Relaxed point defects in BaCdOS (P63mc)

Each is one defect in a periodic cell, named by the atoms that it adds and removes. Nearby atoms may have rearranged, and its site needn't be the most stable one. Unless it was free, the lattice is the bulk crystal's, which may come from another functional.

One O vacancy (Ba14Cd14O13S14, charge +2), loosely relaxed in r2SCAN:
55
Lattice="2.1076 10.9513 0 -8.4303 7.3009 0 -2.1076 3.6504 12.4232" pbc="T T T"
Ba 0.004 2.566 0.002
Ba -2.104 6.089 0.017
O -2.099 3.641 0.776
O -4.239 7.298 0.773
O 0.015 7.321 0.776
O -2.09 10.915 0.788
O -6.349 10.977 0.793
O -4.181 14.629 0.791
Cd -2.183 3.674 2.908
Cd 0.023 7.236 2.909
Cd -4.172 7.354 2.907
Cd -6.268 10.982 2.925
Cd -2.153 10.978 2.92
Cd -4.218 14.546 2.921
Cd -6.323 18.248 3.553
S -6.306 6.081 3.721
S -8.439 9.749 3.703
S -0.016 9.715 3.726
S -2.11 6.089 3.801
S -4.218 9.739 3.845
S -6.315 13.387 3.845
S -2.115 13.375 3.838
Ba -4.22 4.881 6.201
Ba -2.107 8.503 6.239
Ba -8.448 12.159 6.201
Ba -6.279 8.554 6.301
Ba -4.223 12.167 6.257
Ba -0.068 12.19 6.272
Ba -6.327 15.753 6.307
O -6.337 18.258 6.922
O -2.128 3.667 7.016
O -8.453 14.562 7.045
O -4.183 14.598 7.043
O -4.206 7.291 7.058
O -2.128 10.927 7.058
O -6.346 10.981 7.061
Cd -2.107 3.668 9.133
Cd -6.342 18.253 9.069
Cd -4.196 7.271 9.178
Cd -2.109 10.941 9.178
Cd -6.344 10.985 9.18
Cd -8.435 14.571 9.167
Cd -4.179 14.615 9.164
S -6.342 8.516 10.039
S -6.318 15.83 10.007
S -2.102 8.499 10.111
S -4.204 12.18 10.102
S 0.009 12.191 10.075
S -8.464 12.154 10.153
S -2.069 15.802 10.15
Ba -8.306 9.662 12.376
Ba -2.209 13.32 12.401
Ba -6.347 13.404 12.422
Ba -4.211 17.006 12.41
Ba -8.395 17.061 12.404

One O vacancy (Ba14Cd14O13S14, charge +1, atomic moments summing to 0.4 μB), loosely relaxed in r2SCAN:
55
Lattice="2.1076 10.9513 0 -8.4303 7.3009 0 -2.1076 3.6504 12.4232" pbc="T T T"
Ba 0.004 2.525 0.014
Ba -6.241 6.041 0.01
Ba -2.104 6.088 0.03
Ba -4.238 9.743 0.027
Ba -0.075 9.69 0.013
Ba -6.3 13.407 0.031
Ba -2.097 13.36 0.032
O -2.083 3.644 0.796
O -4.232 7.29 0.797
O 0.002 7.326 0.798
O -2.097 10.911 0.803
O -6.355 10.966 0.804
O -4.181 14.631 0.805
Cd -6.322 18.25 2.822
Cd -2.116 3.654 2.936
Cd -4.213 7.312 2.937
Cd 0.006 7.295 2.939
Cd -2.114 10.943 2.943
Cd -6.32 10.962 2.944
Cd -4.209 14.602 2.944
S -6.343 6.098 3.792
S -2.11 6.085 3.821
S -8.433 9.712 3.782
S -4.223 9.735 3.835
S 0.019 9.741 3.793
S -6.318 13.391 3.83
S -2.107 13.376 3.822
Ba -4.221 4.868 6.218
Ba -6.331 8.517 6.245
Ba -2.116 8.512 6.245
Ba -8.435 12.164 6.219
Ba -0.009 12.164 6.217
Ba -6.329 15.816 6.249
Ba -4.22 12.167 6.254
O -2.116 3.647 7.015
O -4.227 7.294 7.048
O -2.105 10.945 7.046
O -8.44 14.586 7.035
O -4.212 14.606 7.038
O -6.338 18.257 7.033
O -6.336 10.952 7.05
Cd -2.107 3.648 9.136
Cd -4.216 7.289 9.172
Cd -6.333 10.956 9.173
Cd -2.094 10.952 9.17
Cd -8.424 14.587 9.16
Cd -4.204 14.616 9.163
Cd -6.337 18.253 9.158
S -6.332 8.519 10.091
S -2.102 8.506 10.092
S -8.451 12.156 10.116
S -4.205 12.176 10.085
S 0.001 12.192 10.115
S -6.321 15.819 10.065
S -2.082 15.807 10.117

One S vacancy (Ba14Cd14O14S13, charge +2), loosely relaxed in r2SCAN:
55
Lattice="2.1076 10.9513 0 -8.4303 7.3009 0 -2.1076 3.6504 12.4232" pbc="T T T"
Ba 0.008 2.43 0.024
O -2.106 3.637 0.832
O -4.192 7.282 0.789
O 0.001 7.336 0.789
O -2.137 10.941 0.788
O -6.324 10.961 0.829
O -4.208 14.611 0.825
O -6.31 18.247 0.823
Cd -2.642 3.943 2.811
Cd -5.792 11.264 2.809
Cd -6.304 17.638 2.803
Cd -4.214 7.347 2.901
Cd -0.05 7.281 2.901
Cd -2.062 10.928 2.899
Cd -4.22 14.609 2.947
S -6.267 6.089 3.906
S -2.123 6.112 3.903
S -4.178 9.728 3.901
S -0.014 9.712 3.896
S -2.143 13.337 3.896
S -6.358 13.432 3.894
Ba -4.213 4.843 6.305
Ba -6.279 8.49 6.303
Ba -2.112 8.516 6.3
Ba -0.055 12.132 6.304
Ba -8.445 12.222 6.292
Ba -4.246 12.168 6.313
Ba -6.322 15.837 6.311
O -2.081 3.621 6.993
O -6.375 10.933 6.993
O -4.224 14.601 7.046
O -6.325 18.293 6.986
O -4.211 7.281 7.069
O -2.135 10.945 7.067
O -8.432 14.612 7.07
Cd -2.099 3.641 9.128
Cd -6.342 10.941 9.126
Cd -6.32 18.262 9.118
Cd -4.189 7.278 9.195
Cd -2.131 10.932 9.192
Cd -8.425 14.63 9.196
Cd -4.214 14.61 9.165
S -6.312 8.509 10.02
S -8.437 12.179 10.024
S -4.239 12.166 10.03
S -0.005 12.161 10.019
S -6.312 15.841 10.046
S -2.105 8.508 10.086
S -2.088 15.804 10.052
Ba -8.394 9.735 12.354
Ba -4.188 9.746 12.364
Ba -6.326 13.355 12.365
Ba -2.134 13.404 12.36
Ba -4.234 17.009 12.368
Ba -8.442 17.072 12.377

One S vacancy (Ba14Cd14O14S13, charge -2), relaxed in r2SCAN:
55
Lattice="2.1076 10.9513 0 -8.4303 7.3009 0 -2.1076 3.6504 12.4232" pbc="T T T"
Ba -2.08 6.04 0.127
Ba -6.354 6.143 0.145
Ba 0.025 9.769 0.146
Ba -2.105 13.414 0.114
Ba -4.236 9.732 0.198
Ba -6.312 13.346 0.201
O -2.053 3.6 0.795
O 0.004 7.315 0.845
O -2.104 10.978 0.84
O -4.214 14.657 0.842
O -6.326 18.366 0.83
O -4.178 7.265 0.85
O -6.368 10.909 0.88
Cd -1.798 3.059 2.908
Cd -8.69 8.018 2.928
Cd -4.148 7.218 3.008
Cd -0.032 7.275 3.007
Cd -2.06 10.981 2.999
Cd -4.285 14.744 2.999
Cd -6.746 10.617 3.09
S -2.065 5.822 3.738
S -6.451 6.287 3.739
S -4.08 9.655 3.806
S 0.041 9.707 3.812
S -6.31 13.409 3.786
S -2.204 13.449 3.804
Ba -6.308 8.544 6.126
Ba -8.389 12.152 6.129
Ba -4.257 12.154 6.085
Ba -6.306 15.851 6.123
Ba -4.21 4.846 6.156
Ba -2.091 8.51 6.18
Ba -0.038 12.154 6.157
O -2.088 3.635 6.99
O -4.223 7.293 6.985
O -6.31 10.942 7.033
O -2.134 10.961 7.002
O -8.391 14.581 6.986
O -4.228 14.582 6.99
O -6.332 18.292 7.004
Cd -2.081 3.632 9.128
Cd -4.224 7.303 9.124
Cd -2.123 11.003 9.14
Cd -8.386 14.62 9.121
Cd -4.246 14.578 9.126
Cd -6.319 18.262 9.142
Cd -6.274 10.94 9.16
S -2.092 8.549 9.993
S -8.396 12.171 10.019
S -2.113 15.8 9.99
S -6.312 8.511 10.077
S -4.208 12.182 10.122
S 0.007 12.172 10.083
S -6.314 15.833 10.089
Ba -2.082 6.115 12.292

One S vacancy (Ba14Cd14O14S13, charge +1, atomic moments summing to 0.4 μB), loosely relaxed in r2SCAN:
55
Lattice="2.1076 10.9513 0 -8.4303 7.3009 0 -2.1076 3.6504 12.4232" pbc="T T T"
Ba 0.007 2.434 0.011
Ba -2.122 13.377 -0.001
O -2.096 3.632 0.822
O -4.205 7.285 0.8
O 0 7.32 0.797
O -2.129 10.943 0.802
O -6.324 10.957 0.819
O -4.222 14.606 0.819
O -6.317 18.264 0.819
Cd -2.189 3.673 2.926
Cd -4.21 7.293 2.922
Cd -0.024 7.303 2.918
Cd -2.092 10.946 2.925
Cd -6.113 11.07 2.898
Cd -4.23 14.62 2.943
Cd -6.335 18.146 2.918
S -2.125 13.378 3.849
S -6.329 6.107 3.857
S -2.105 6.065 3.851
S -4.207 9.713 3.867
S -0.003 9.732 3.862
S -6.35 13.4 3.867
Ba -6.301 8.497 6.249
Ba -0.038 12.148 6.243
Ba -4.216 4.854 6.26
Ba -2.113 8.514 6.275
Ba -8.442 12.198 6.257
Ba -4.234 12.165 6.268
Ba -6.327 15.832 6.264
O -2.097 3.629 7.003
O -4.227 7.291 7.041
O -6.356 10.932 7.002
O -2.119 10.951 7.046
O -8.432 14.6 7.043
O -4.226 14.599 7.027
O -6.332 18.28 7.008
Cd -2.104 3.644 9.136
Cd -6.328 10.938 9.136
Cd -6.324 18.26 9.141
Cd -4.21 7.284 9.171
Cd -2.12 10.953 9.175
Cd -8.422 14.613 9.172
Cd -4.22 14.604 9.152
S -6.32 8.513 10.036
S -8.429 12.166 10.027
S -4.23 12.168 10.04
S 0 12.17 10.036
S -6.318 15.831 10.048
S -2.103 15.804 10.045
S -2.108 8.517 10.052
Ba -8.419 9.731 12.406
Ba -4.203 9.732 12.416
Ba -6.321 13.359 12.401
Ba -2.12 13.398 12.41
Ba -8.437 17.06 12.403

One S vacancy (Ba14Cd14O14S13, charge -1, atomic moments summing to 0.5 μB), loosely relaxed in r2SCAN:
55
Lattice="2.1076 10.9513 0 -8.4303 7.3009 0 -2.1076 3.6504 12.4232" pbc="T T T"
Ba -2.08 6.035 0.114
Ba -6.36 6.134 0.129
Ba -4.23 9.716 0.132
Ba 0.017 9.773 0.12
Ba -6.32 13.358 0.14
Ba -2.096 13.41 0.111
O -2.031 3.586 0.832
O 0.006 7.322 0.843
O -2.123 10.967 0.844
O -4.184 7.261 0.854
O -6.371 10.906 0.87
O -4.221 14.638 0.85
O -6.334 18.37 0.852
Cd -1.727 3.172 2.942
Cd -8.617 7.975 2.946
Cd -4.166 7.21 3.003
Cd -0.016 7.307 2.993
Cd -6.682 10.688 3.016
Cd -2.111 10.968 2.992
Cd -4.261 14.691 2.996
S -6.45 6.239 3.748
S -2.048 5.871 3.751
S -4.187 9.676 3.79
S 0.029 9.757 3.8
S -6.327 13.36 3.783
S -2.126 13.437 3.793
Ba -4.247 12.16 6.124
Ba -6.315 15.851 6.136
Ba -4.209 4.842 6.168
Ba -6.307 8.518 6.177
Ba -2.103 8.517 6.182
Ba -0.038 12.149 6.201
Ba -8.405 12.175 6.192
O -2.091 3.634 6.996
O -4.218 7.287 6.994
O -6.315 10.936 7.017
O -2.139 10.956 7.011
O -8.409 14.605 6.997
O -4.235 14.588 6.988
O -6.331 18.278 7.013
Cd -2.092 3.627 9.133
Cd -4.219 7.295 9.132
Cd -2.129 10.996 9.149
Cd -8.391 14.634 9.132
Cd -4.246 14.581 9.124
Cd -6.278 10.932 9.15
Cd -6.319 18.257 9.151
S -2.099 8.547 9.998
S -8.399 12.17 9.992
S -2.119 15.797 9.994
S -6.31 8.509 10.069
S -4.217 12.179 10.102
S 0.003 12.167 10.075
S -6.311 15.83 10.087
Ba -2.088 6.101 12.265

One Ba vacancy (Ba13Cd14O14S14, charge -2), relaxed in r2SCAN:
55
Lattice="2.1076 10.9513 0 -8.4303 7.3009 0 -2.1076 3.6504 12.4232" pbc="T T T"
Ba -6.291 6.117 -0.001
Ba -6.358 13.399 0
Ba -2.093 13.352 0.008
O -4.171 7.315 0.838
O -0.029 7.332 0.84
O -2.105 10.915 0.841
O -4.213 14.608 0.779
O -2.44 3.841 0.905
O -5.987 11.161 0.907
O -6.303 17.875 0.905
Cd -2.044 3.622 2.922
Cd -6.384 10.925 2.922
Cd -4.216 14.609 2.902
Cd -6.318 18.322 2.922
Cd -4.172 7.27 2.957
Cd -0.008 7.352 2.958
Cd -2.14 10.932 2.96
S -6.301 6.083 3.883
S -2.076 6.085 3.922
S -8.429 9.733 3.929
S -4.229 9.706 3.9
S -0.014 9.766 3.912
S -6.339 13.413 3.871
S -2.117 13.374 3.87
Ba -4.223 4.859 6.233
Ba -6.312 8.49 6.234
Ba -4.227 12.169 6.195
Ba -0.002 12.188 6.234
Ba -6.348 15.824 6.215
Ba -2.114 8.521 6.272
Ba -8.429 12.173 6.257
O -2.111 3.664 7.027
O -4.215 7.279 7.037
O -6.312 10.923 6.981
O -2.113 10.984 6.991
O -8.433 14.603 7.037
O -4.248 14.599 6.985
O -6.333 18.254 7.007
Cd -6.312 10.935 9.115
Cd -2.104 10.969 9.124
Cd -4.229 14.609 9.117
Cd -6.323 18.253 9.138
Cd -2.106 3.711 9.172
Cd -4.165 7.263 9.181
Cd -8.474 14.578 9.182
S -6.305 8.498 9.989
S -2.107 8.566 9.987
S -8.386 12.145 9.985
S -4.218 12.175 9.978
S 0.01 12.195 9.988
S -6.341 15.821 9.994
S -2.144 15.793 9.995
Ba -4.186 9.718 12.395
Ba -6.347 13.378 12.407
Ba -2.093 13.423 12.407

One Ba vacancy (Ba13Cd14O14S14, charge -1, atomic moments summing to 0.8 μB), loosely relaxed in r2SCAN:
55
Lattice="2.1076 10.9513 0 -8.4303 7.3009 0 -2.1076 3.6504 12.4232" pbc="T T T"
O -4.152 7.288 0.819
O -0.024 7.347 0.814
O -2.132 10.919 0.82
O -4.201 14.604 0.775
O -2.387 3.803 0.942
O -6.031 11.138 0.921
O -6.297 17.914 0.912
Cd -4.18 7.268 2.944
Cd -0.004 7.351 2.94
Cd -2.138 10.937 2.944
Cd -4.225 14.605 2.905
Cd -2.053 3.629 2.993
Cd -6.367 10.939 2.971
Cd -6.313 18.314 2.961
S -2.117 13.38 3.843
S -6.307 6.083 3.861
S -2.077 6.089 3.893
S -8.427 9.741 3.906
S -4.227 9.701 3.87
S -0.017 9.767 3.884
S -6.342 13.416 3.859
Ba -4.228 4.86 6.245
Ba -4.228 12.175 6.2
Ba -6.351 15.82 6.23
Ba -6.308 8.488 6.253
Ba -2.115 8.526 6.275
Ba -8.424 12.179 6.276
Ba -0.007 12.187 6.253
O -2.113 3.668 7.024
O -4.209 7.281 7.033
O -6.308 10.924 6.984
O -2.118 10.985 6.994
O -8.443 14.607 7.043
O -4.25 14.599 6.989
O -6.334 18.254 7.009
Cd -6.311 10.936 9.117
Cd -2.105 10.97 9.127
Cd -4.23 14.611 9.12
Cd -6.323 18.25 9.139
Cd -2.111 3.716 9.169
Cd -4.162 7.262 9.175
Cd -8.475 14.579 9.187
S -6.299 8.495 9.999
S -2.107 8.564 10.003
S -8.39 12.146 9.997
S -4.219 12.174 9.998
S 0.01 12.199 9.998
S -6.342 15.819 10.017
S -2.145 15.8 10.015
Ba -8.363 9.747 12.384
Ba -4.168 9.722 12.377
Ba -6.343 13.353 12.395
Ba -2.134 13.423 12.373
Ba -4.215 16.988 12.411
Ba -8.462 17.079 12.397

One Cd vacancy (Ba14Cd13O14S14, charge -2), relaxed in r2SCAN:
55
Lattice="2.1076 10.9513 0 -8.4303 7.3009 0 -2.1076 3.6504 12.4232" pbc="T T T"
Ba -2.1 6.087 0.04
Ba -4.205 9.739 0.048
Ba -2.109 13.392 0.049
Ba -0.01 2.411 0.101
Ba -6.34 6.112 0.137
Ba 0.035 9.745 0.128
Ba -6.319 13.378 0.057
O -6.321 18.263 0.361
O -2.152 3.678 0.843
O -4.159 7.335 0.845
O 0.008 7.25 0.845
O -6.289 10.956 0.824
O -2.13 10.982 0.825
O -4.22 14.568 0.833
Cd -2.071 3.647 2.982
Cd -4.226 7.271 2.983
Cd -0.016 7.339 2.985
Cd -6.393 10.946 2.961
Cd -2.078 10.908 2.963
Cd -4.183 14.647 2.97
S -4.244 9.748 3.827
S -6.306 13.398 3.833
S -2.1 13.358 3.846
S -6.236 6.04 3.88
S -2.102 6.08 3.888
S -0.065 9.701 3.872
S -8.444 9.819 3.892
Ba -6.361 8.491 6.091
Ba 0.03 12.161 6.139
Ba -6.329 15.857 6.09
Ba -2.111 8.531 6.214
Ba -4.224 12.164 6.199
Ba -4.225 4.856 6.255
Ba -8.438 12.151 6.26
O -4.254 7.312 7.006
O -6.307 10.913 7.004
O -2.104 10.977 7.005
O -8.414 14.635 7.004
O -4.264 14.593 7.006
O -6.321 18.245 7.021
O -2.104 3.616 7.086
Cd -4.244 7.317 9.133
Cd -6.306 10.934 9.133
Cd -2.086 10.958 9.134
Cd -8.412 14.616 9.132
Cd -4.241 14.605 9.135
Cd -6.317 18.252 9.143
Cd -2.105 3.629 9.234
S -2.112 8.515 10.033
S -8.388 12.187 10.026
S -4.202 12.167 10.045
S -2.143 15.834 10.024
S -6.331 8.525 10.083
S 0.012 12.127 10.073
S -6.322 15.826 10.077

One Cd vacancy (Ba14Cd13O14S14, charge -1, atomic moments summing to 0.8 μB), loosely relaxed in r2SCAN:
55
Lattice="2.1076 10.9513 0 -8.4303 7.3009 0 -2.1076 3.6504 12.4232" pbc="T T T"
Ba -2.085 6.087 0.025
Ba -0.007 2.45 0.103
Ba -6.263 6.086 0.13
Ba -4.227 9.741 0.051
Ba -0.042 9.722 0.14
Ba -6.313 13.397 0.054
Ba -2.108 13.392 0.05
O -6.307 18.286 0.369
O -2.12 3.671 0.824
O -4.157 7.32 0.833
O 0.006 7.27 0.838
O -6.328 10.963 0.809
O -2.142 10.968 0.817
O -4.206 14.587 0.827
Cd -2.08 3.642 2.969
Cd -4.215 7.265 2.98
Cd -0.016 7.334 2.983
Cd -2.09 10.901 2.964
Cd -6.391 10.958 2.956
Cd -4.185 14.636 2.969
S -6.248 6.049 3.844
S -4.255 9.741 3.8
S -0.054 9.71 3.834
S -6.308 13.397 3.819
S -2.097 13.354 3.822
S -2.098 6.07 3.865
S -8.444 9.802 3.851
Ba -6.36 8.493 6.106
Ba 0.028 12.156 6.136
Ba -6.329 15.857 6.101
Ba -4.226 4.857 6.241
Ba -2.108 8.529 6.213
Ba -4.221 12.165 6.203
Ba -8.436 12.151 6.25
O -4.251 7.309 7.015
O -6.308 10.918 7.015
O -2.1 10.972 7.021
O -8.415 14.624 7.013
O -4.259 14.596 7.013
O -6.325 18.248 7.032
O -2.111 3.615 7.067
Cd -4.238 7.307 9.142
Cd -6.309 10.939 9.144
Cd -8.411 14.612 9.141
Cd -4.234 14.61 9.142
Cd -2.108 3.629 9.211
Cd -2.085 10.963 9.15
Cd -6.326 18.255 9.155
S -6.331 8.525 10.098
S -2.109 8.508 10.063
S 0.009 12.149 10.113
S -8.405 12.18 10.06
S -4.202 12.174 10.07
S -6.32 15.825 10.093
S -2.125 15.826 10.065

One interstitial O atom (Ba14Cd14O15S14, charge -2), relaxed in r2SCAN:
57
Lattice="2.1076 10.9513 0 -8.4303 7.3009 0 -2.1076 3.6504 12.4232" pbc="T T T"
Ba -0.165 9.698 0
Ba 0.129 2.348 0.07
Ba -6.303 6.242 0.072
Ba -4.356 9.676 0.069
Ba -2.103 13.387 0.072
O -3.972 7.186 0.678
O 1.887 10.806 0.682
O -6.338 11.225 0.68
O -2.046 3.54 0.834
O 0.003 7.308 0.835
O -2.234 10.961 0.837
O -4.139 14.711 0.832
O -6.318 8.526 1.723
Cd -8.126 7.476 2.75
Cd -4.501 7.488 2.75
Cd -6.33 10.614 2.753
Cd -2.113 3.714 2.959
Cd 0 7.308 2.971
Cd -2.057 10.924 2.962
Cd -4.265 14.568 2.956
S -2.169 6.139 3.803
S 0.071 9.765 3.81
S -6.339 13.306 3.804
S -2.111 13.385 3.835
S -4.207 16.949 3.941
S -8.516 9.779 3.954
S -4.142 9.789 3.96
Ba -4.21 4.879 6.186
Ba -6.328 8.512 6.183
Ba -2.103 8.511 6.181
Ba -8.438 12.174 6.186
Ba -4.245 12.176 6.205
Ba -0.002 12.156 6.204
Ba -6.33 15.817 6.156
O -2.114 3.652 7
O -4.221 7.305 7.007
O -6.345 10.935 7.008
O -2.128 10.949 6.983
O -8.421 14.605 7.001
O -4.219 14.62 6.997
O -6.321 18.24 7.006
Cd -2.132 3.667 9.129
Cd -4.21 7.299 9.134
Cd -6.325 10.919 9.136
Cd -2.109 10.95 9.111
Cd -8.398 14.621 9.129
Cd -4.22 14.612 9.125
Cd -6.311 18.248 9.133
S -6.317 8.502 10.04
S -2.085 8.514 9.988
S -8.43 12.172 9.981
S -4.226 12.16 9.979
S 0 12.186 9.978
S -6.305 15.827 10.045
S -2.12 15.827 10.036
Ba -4.09 9.616 12.422
Ba -8.382 17.208 12.421

One interstitial O atom (Ba14Cd14O15S14, charge -1, atomic moments summing to 0.9 μB), loosely relaxed in r2SCAN:
57
Lattice="2.1076 10.9513 0 -8.4303 7.3009 0 -2.1076 3.6504 12.4232" pbc="T T T"
Ba 0.1 2.383 0.019
Ba -2.006 5.992 0.01
Ba -6.275 6.171 0.011
Ba -4.274 9.682 0.02
Ba -0.087 9.706 0.009
Ba -6.275 13.495 0.001
Ba -2.087 13.383 0.054
O -4.034 7.212 0.703
O -6.28 11.135 0.739
O -6.435 18.13 0.74
O -2.046 3.564 0.831
O 0.022 7.305 0.809
O -2.174 10.944 0.803
O -4.155 14.679 0.802
O -6.5 8.609 1.671
Cd -4.469 7.449 2.778
Cd -6.377 10.724 2.843
Cd -0.009 7.3 2.947
Cd -2.075 10.938 2.934
Cd -4.255 14.575 2.929
Cd -6.142 18.408 2.851
Cd -2.118 3.708 2.957
S -2.162 6.136 3.795
S 0.064 9.771 3.785
S -6.339 13.314 3.79
S -2.121 13.382 3.822
S -4.186 9.766 3.883
S -4.221 16.987 3.887
S -8.519 9.783 3.982
Ba -4.213 4.877 6.181
Ba -6.326 8.513 6.224
Ba -2.111 8.511 6.169
Ba -8.443 12.18 6.212
Ba -4.239 12.175 6.195
Ba -0.013 12.155 6.223
Ba -6.329 15.82 6.166
O -2.124 3.65 7.001
O -4.208 7.3 7.007
O -6.335 10.946 7.007
O -2.139 10.939 6.992
O -8.429 14.621 6.996
O -4.22 14.614 6.994
O -6.326 18.238 7.008
Cd -2.124 3.657 9.128
Cd -4.19 7.292 9.135
Cd -6.306 10.933 9.135
Cd -2.109 10.942 9.12
Cd -8.4 14.624 9.125
Cd -4.207 14.608 9.123
Cd -6.309 18.238 9.136
S -6.306 8.503 10.03
S -2.078 8.513 10.02
S -8.422 12.171 9.984
S -4.21 12.167 10.013
S 0.007 12.175 10.004
S -2.107 15.821 10.05
S -6.3 15.817 10.052

One interstitial S atom (Ba14Cd14O14S15, charge -2), relaxed in r2SCAN:
57
Lattice="2.1076 10.9513 0 -8.4303 7.3009 0 -2.1076 3.6504 12.4232" pbc="T T T"
Ba 0.072 2.379 0.013
Ba -6.336 6.088 0.122
Ba -2.228 6.111 0.123
Ba -0.054 9.777 0.141
Ba -2.14 13.496 0.143
O -1.907 3.576 0.735
O -4.287 7.629 0.716
O -4.508 14.498 0.714
O -0.109 7.354 0.897
O -6.366 11.002 0.896
O -2.122 11.032 0.899
O -6.366 18.244 0.904
S -4.28 4.923 2.118
Cd -2.172 3.739 2.916
Cd -4.301 7.33 2.903
Cd -4.258 14.654 2.9
Cd 0.046 7.353 3.033
Cd -2.207 10.899 3.032
Cd -6.376 10.997 3.019
Cd -6.451 18.38 3.036
S -4.32 9.702 3.94
S -0.064 9.774 3.936
S -8.523 9.857 3.936
S -6.29 13.424 3.937
S -1.943 6.249 4.075
S -2.159 13.18 4.057
S -4.504 17.206 4.079
Ba -4.279 4.911 6.022
Ba -6.394 8.545 6.315
Ba -2.175 8.536 6.315
Ba -8.491 12.215 6.32
Ba -4.258 12.21 6.295
Ba -0.079 12.211 6.299
Ba -6.372 15.884 6.324
O -2.223 3.72 7.047
O -4.224 14.664 7.047
O -4.293 7.274 7.069
O -6.365 10.989 7.095
O -2.168 10.978 7.104
O -8.484 14.648 7.095
O -6.402 18.317 7.128
Cd -2.221 3.714 9.165
Cd -4.293 7.266 9.192
Cd -6.34 10.992 9.22
Cd -2.166 10.994 9.221
Cd -8.477 14.648 9.21
Cd -4.216 14.665 9.166
Cd -6.404 18.342 9.25
S -2.194 8.536 10.039
S -8.484 12.189 10.025
S -6.354 15.884 10.034
S -6.361 8.556 10.098
S -4.249 12.236 10.099
S -0.085 12.25 10.115
S -2.169 15.841 10.177
Ba -6.345 13.59 12.414
Ba -8.636 17.027 12.42

One interstitial Ba atom (Ba15Cd14O14S14, charge +2), relaxed in r2SCAN:
57
Lattice="2.1076 10.9513 0 -8.4303 7.3009 0 -2.1076 3.6504 12.4232" pbc="T T T"
Ba -2.106 13.389 0.004
O -2.139 3.724 0.762
O 0.006 7.305 0.761
O -2.03 10.951 0.767
O -4.259 14.536 0.764
O -4.241 7.333 0.877
O -6.333 10.92 0.872
O -6.278 18.266 0.883
Ba -6.32 8.526 1.706
Cd -2.062 3.573 2.894
Cd 0.004 7.313 2.881
Cd -2.204 10.963 2.899
Cd -4.167 14.683 2.895
Cd -3.889 7.122 3.026
Cd -6.323 11.336 3.017
Cd -6.642 18.061 3.03
S -6.315 6.138 3.803
S -8.39 9.703 3.804
S -4.267 9.721 3.805
S -2.108 13.393 3.754
S -1.941 5.967 3.903
S -0.196 9.665 3.91
S -6.299 13.593 3.91
Ba -4.219 4.839 6.194
Ba -6.331 8.525 6.229
Ba -4.2 12.17 6.206
Ba -0.028 12.192 6.204
Ba -2.12 8.502 6.288
Ba -8.418 12.158 6.259
Ba -6.337 15.83 6.284
O -2.104 3.659 7.018
O -4.243 7.263 6.971
O -6.302 10.96 7.01
O -2.111 10.953 6.996
O -8.437 14.58 7.037
O -4.216 14.597 6.987
O -6.352 18.282 6.973
Cd -2.092 3.663 9.125
Cd -4.241 7.28 9.08
Cd -6.321 10.963 9.12
Cd -2.103 10.961 9.107
Cd -8.427 14.575 9.146
Cd -4.201 14.607 9.094
Cd -6.324 18.264 9.082
S -6.312 8.51 10.006
S -2.128 8.525 9.989
S -4.194 12.175 10.015
S -0.002 12.16 10.013
S -6.313 15.842 10.002
S -2.117 15.812 10.023
S -8.422 12.161 10.145
Ba -2.318 6.215 12.181
Ba -8.425 9.49 12.189
Ba -6.106 13.515 12.184
Ba -4.229 9.796 12.377
Ba -2.047 13.38 12.383
Ba -8.469 16.997 12.363

One interstitial Ba atom (Ba15Cd14O14S14, charge +1, atomic moments summing to 0.5 μB), relaxed in r2SCAN:
57
Lattice="2.1076 10.9513 0 -8.4303 7.3009 0 -2.1076 3.6504 12.4232" pbc="T T T"
Ba -2.11 13.386 0.005
O -2.137 3.712 0.749
O 0.002 7.304 0.751
O -2.042 10.949 0.755
O -4.259 14.54 0.752
O -4.246 7.334 0.874
O -6.335 10.912 0.869
O -6.276 18.265 0.882
Ba -6.321 8.522 1.735
Cd -2.051 3.566 2.889
Cd 0.006 7.317 2.88
Cd -2.216 10.962 2.895
Cd -4.161 14.695 2.892
Cd -3.867 7.124 3.039
Cd -6.335 11.351 3.03
Cd -6.644 18.045 3.05
S -2.106 13.393 3.749
S -6.299 6.141 3.809
S -8.392 9.691 3.81
S -4.28 9.725 3.807
S -1.909 5.94 3.903
S -0.232 9.658 3.913
S -6.291 13.632 3.909
Ba -4.215 4.844 6.18
Ba -6.329 8.526 6.217
Ba -4.2 12.175 6.189
Ba -0.026 12.192 6.191
Ba -2.126 8.502 6.282
Ba -8.408 12.159 6.259
Ba -6.333 15.84 6.278
O -2.102 3.659 7.012
O -4.247 7.262 6.975
O -6.291 10.959 7.009
O -2.113 10.955 6.993
O -8.435 14.587 7.032
O -4.211 14.601 6.984
O -6.352 18.291 6.975
Cd -2.094 3.658 9.124
Cd -4.243 7.279 9.087
Cd -6.316 10.961 9.123
Cd -2.106 10.96 9.107
Cd -8.43 14.579 9.145
Cd -4.202 14.606 9.094
Cd -6.325 18.266 9.087
S -6.312 8.511 10.009
S -2.13 8.527 9.994
S -4.189 12.178 10.02
S -0.005 12.159 10.017
S -6.312 15.841 10.001
S -2.115 15.809 10.024
S -8.42 12.161 10.134
Ba -2.312 6.201 12.181
Ba -8.431 9.499 12.192
Ba -6.119 13.507 12.181
Ba -4.236 9.791 12.388
Ba -2.049 13.382 12.396
Ba -8.471 16.991 12.376
